Relaxed structures from a DFT study of these cases:
- B in place of one Ru atom 1.3 Å below the Al-terminated RuAl(100) surface
- B in place of one Ru atom 4.3 Å below the Al-terminated RuAl(100) surface

They can include metastable forms, forms that only their symmetry keeps from distorting, and reference structures, such as a clean host or a free molecule. Many lattices were held, and may come from another functional. Learned potentials proposed many of the starting structures, and made any amorphous part.

A slab (40 Al, 1 B and 31 Ru atoms), relaxed in rev-vdW-DF2 with the first 24 atoms held:
72
Lattice="8.4615 0 0 0 8.4615 0 0 0 25.5" pbc="T T F"
Al 0 0 5.5
Al 4.231 0 5.5
Al 2.115 2.115 5.5
Al 6.346 2.115 5.5
Al 0 4.231 5.5
Al 4.231 4.231 5.5
Al 2.115 6.346 5.5
Al 6.346 6.346 5.5
Ru 2.115 0 6.996
Ru 6.346 0 6.996
Ru 0 2.115 6.996
Ru 4.231 2.115 6.996
Ru 2.115 4.231 6.996
Ru 6.346 4.231 6.996
Ru 0 6.346 6.996
Ru 4.231 6.346 6.996
Al 0 0 8.492
Al 4.231 0 8.492
Al 2.115 2.115 8.492
Al 6.346 2.115 8.492
Al 0 4.231 8.492
Al 4.231 4.231 8.492
Al 2.115 6.346 8.492
Al 6.346 6.346 8.492
Ru 2.116 0.01 9.992
Ru 0.001 2.112 9.987
Ru 4.229 2.112 9.986
Ru 2.115 4.237 9.989
Ru 6.346 4.231 9.979
Ru 4.232 6.347 9.993
Ru 8.46 6.347 9.993
Ru 6.346 8.457 9.992
Al 2.115 2.116 11.476
Al 6.345 2.124 11.471
Al 4.256 4.224 11.473
Al 8.436 4.224 11.475
Al 6.346 6.323 11.492
Al 2.115 6.404 11.461
Al 0.022 8.454 11.483
Al 4.211 8.454 11.484
Ru 2.115 4.309 12.896
Ru 6.35 8.444 12.934
Ru 4.242 2.099 12.97
Ru 8.448 2.098 12.971
Ru 6.346 4.218 12.998
Ru 0.024 6.341 13.003
Ru 4.207 6.339 13.001
Ru 2.118 0.055 13.152
Al 2.11 2.377 14.316
Al 6.344 2.053 14.441
Al 0.012 4.201 14.438
Al 4.215 4.2 14.438
Al 6.346 6.323 14.445
Al 4.321 8.389 14.436
Al 8.384 8.393 14.445
Al 2.114 6.33 14.495
B 2.143 0.462 15.269
Ru 4.12 1.969 15.948
Ru 0.102 1.975 15.953
Ru 6.341 4.118 16.022
Ru 4.231 6.273 16.04
Ru 8.457 6.272 16.043
Ru 2.113 4.199 16.07
Ru 6.345 8.39 16.065
Al 6.342 2.023 17.242
Al 2.113 1.948 17.297
Al 4.225 4.115 17.269
Al 8.46 4.116 17.271
Al 6.344 6.263 17.302
Al 2.113 6.419 17.273
Al 0.133 8.377 17.262
Al 4.095 8.376 17.262

A slab (40 Al, 1 B and 31 Ru atoms), relaxed in rev-vdW-DF2 with the first 24 atoms held:
72
Lattice="8.4615 0 0 0 8.4615 0 0 0 25.5" pbc="T T F"
Al 0 0 5.5
Al 4.231 0 5.5
Al 2.115 2.115 5.5
Al 6.346 2.115 5.5
Al 0 4.231 5.5
Al 4.231 4.231 5.5
Al 2.115 6.346 5.5
Al 6.346 6.346 5.5
Ru 2.115 0 6.996
Ru 6.346 0 6.996
Ru 0 2.115 6.996
Ru 4.231 2.115 6.996
Ru 2.115 4.231 6.996
Ru 6.346 4.231 6.996
Ru 0 6.346 6.996
Ru 4.231 6.346 6.996
Al 0 0 8.492
Al 4.231 0 8.492
Al 2.115 2.115 8.492
Al 6.346 2.115 8.492
Al 0 4.231 8.492
Al 4.231 4.231 8.492
Al 2.115 6.346 8.492
Al 6.346 6.346 8.492
Ru 2.112 0 9.982
Ru 6.342 0 9.983
Ru -0.001 2.118 9.989
Ru 4.234 2.119 9.984
Ru 2.119 4.231 9.985
Ru 6.345 4.231 9.985
Ru -0.001 6.344 9.989
Ru 4.234 6.342 9.984
Al 4.227 0 11.456
Al 8.443 0 11.459
Al 2.126 2.132 11.469
Al 6.346 2.13 11.483
Al 4.24 4.231 11.489
Al 8.457 4.231 11.476
Al 2.126 6.329 11.469
Al 6.346 6.332 11.483
Ru 2.115 0 12.933
Ru 6.314 0 12.936
Ru 0.023 2.122 12.987
Ru 4.227 2.104 12.985
Ru 2.113 4.231 12.974
Ru 6.359 4.231 13.006
Ru 0.023 6.34 12.987
Ru 4.228 6.357 12.985
Al 8.386 0 14.286
Al 4.211 0 14.436
Al 2.124 2.12 14.445
Al 6.371 2.102 14.444
Al 4.223 4.231 14.436
Al 2.124 6.342 14.444
Al 6.372 6.36 14.444
Al 0.019 4.231 14.465
Ru 6.299 0 16.007
Ru 4.246 2.121 16.001
Ru 6.421 4.231 16.027
Ru 4.246 6.342 16.001
Ru 0.06 1.914 16.128
Ru 2.094 4.231 16.057
Ru 0.06 6.548 16.128
B 0.67 0 16.313
Al 4.083 0 17.192
Al 2.182 1.979 17.237
Al 2.182 6.483 17.237
Al 6.321 2.143 17.315
Al 0.026 4.231 17.299
Al 4.245 4.231 17.268
Al 6.321 6.319 17.315
Al 7.829 0 18.053

A slab (40 Al, 1 B and 31 Ru atoms), relaxed in rev-vdW-DF2 with the first 24 atoms held:
72
Lattice="8.4615 0 0 0 8.4615 0 0 0 25.5" pbc="T T F"
Al 0 0 5.5
Al 4.231 0 5.5
Al 2.115 2.115 5.5
Al 6.346 2.115 5.5
Al 0 4.231 5.5
Al 4.231 4.231 5.5
Al 2.115 6.346 5.5
Al 6.346 6.346 5.5
Ru 2.115 0 6.996
Ru 6.346 0 6.996
Ru 0 2.115 6.996
Ru 4.231 2.115 6.996
Ru 2.115 4.231 6.996
Ru 6.346 4.231 6.996
Ru 0 6.346 6.996
Ru 4.231 6.346 6.996
Al 0 0 8.492
Al 4.231 0 8.492
Al 2.115 2.115 8.492
Al 6.346 2.115 8.492
Al 0 4.231 8.492
Al 4.231 4.231 8.492
Al 2.115 6.346 8.492
Al 6.346 6.346 8.492
Ru -0.001 2.118 9.953
Ru 4.23 2.115 9.987
Ru 2.109 4.236 9.995
Ru 6.352 4.237 9.996
Ru 4.233 6.345 9.953
Ru 2.11 8.456 9.994
Ru 6.351 8.455 9.995
Ru 0.001 6.347 10.14
Al 8.46 0.098 11.453
Al 2.11 2.113 11.483
Al 6.349 2.114 11.482
Al 8.46 4.14 11.459
Al 4.229 4.233 11.482
Al 2.213 6.344 11.453
Al 6.255 6.344 11.458
Al 4.229 8.455 11.483
B 0.014 6.363 12.3
Ru 4.228 2.112 12.969
Ru 8.459 2.114 13.006
Ru 2.066 4.276 12.966
Ru 6.388 4.272 12.968
Ru 4.23 6.343 13.006
Ru 2.062 8.407 12.964
Ru 6.393 8.411 12.965
Al 4.228 0.004 14.442
Al 2.12 2.111 14.442
Al 6.337 2.111 14.443
Al 4.228 4.22 14.443
Al 8.459 4.258 14.471
Al 2.082 6.342 14.47
Al 6.375 6.342 14.47
Al 8.459 8.427 14.47
Ru 4.228 2.111 16.013
Ru 8.459 2.112 16.009
Ru 2.1 4.239 16
Ru 6.356 4.239 16
Ru 4.228 6.343 16.009
Ru 2.099 8.444 15.999
Ru 6.357 8.444 16
Ru 8.459 6.341 16.134
Al 8.459 0.031 17.297
Al 2.114 2.11 17.254
Al 6.343 2.11 17.254
Al 4.228 4.226 17.253
Al 8.459 4.192 17.298
Al 2.148 6.342 17.297
Al 6.309 6.342 17.297
Al 4.228 8.457 17.254

A slab (40 Al, 1 B and 31 Ru atoms), relaxed in rev-vdW-DF2 with the first 24 atoms held:
72
Lattice="8.4615 0 0 0 8.4615 0 0 0 25.5" pbc="T T F"
Al 0 0 5.5
Al 4.231 0 5.5
Al 2.115 2.115 5.5
Al 6.346 2.115 5.5
Al 0 4.231 5.5
Al 4.231 4.231 5.5
Al 2.115 6.346 5.5
Al 6.346 6.346 5.5
Ru 2.115 0 6.996
Ru 6.346 0 6.996
Ru 0 2.115 6.996
Ru 4.231 2.115 6.996
Ru 2.115 4.231 6.996
Ru 6.346 4.231 6.996
Ru 0 6.346 6.996
Ru 4.231 6.346 6.996
Al 0 0 8.492
Al 4.231 0 8.492
Al 2.115 2.115 8.492
Al 6.346 2.115 8.492
Al 0 4.231 8.492
Al 4.231 4.231 8.492
Al 2.115 6.346 8.492
Al 6.346 6.346 8.492
Ru 0.008 2.064 9.94
Ru 4.179 6.354 9.94
Ru 6.362 0.024 9.989
Ru 4.239 2.123 9.988
Ru 2.14 4.247 9.989
Ru 6.359 4.243 9.981
Ru 2.093 8.439 10.015
Ru 8.429 6.314 10.213
Al 0.095 4.004 11.383
Al 6.119 6.441 11.382
Al 0.022 0.038 11.524
Al 4.232 0.031 11.476
Al 2.146 2.116 11.475
Al 6.373 2.155 11.488
Al 4.27 4.258 11.488
Al 2.153 6.367 11.524
B 8.02 5.906 12.251
Ru 6.552 4.437 12.921
Ru 2.146 0.031 13.001
Ru 6.381 0.018 12.971
Ru 0.036 2.119 13.015
Ru 4.29 2.174 12.98
Ru 2.134 4.265 12.971
Ru 4.235 6.382 13.015
Al 6.384 2.171 14.441
Al 4.287 4.268 14.441
Al 0.04 0.007 14.475
Al 4.271 0.05 14.468
Al 2.166 2.156 14.468
Al 0.075 4.287 14.475
Al 2.122 6.386 14.475
Al 6.402 6.421 14.475
Ru 2.148 0.033 16.028
Ru 6.4 0.038 16.014
Ru 0.043 2.157 16.02
Ru 4.279 2.164 16.022
Ru 2.154 4.285 16.015
Ru 6.41 4.295 15.969
Ru 4.273 6.39 16.02
Ru 0.045 6.391 16.108
Al 4.277 0.047 17.269
Al 0.04 0.071 17.304
Al 2.162 2.161 17.27
Al 6.392 2.172 17.257
Al 0.042 4.247 17.293
Al 4.288 4.277 17.258
Al 2.187 6.387 17.304
Al 6.362 6.388 17.293
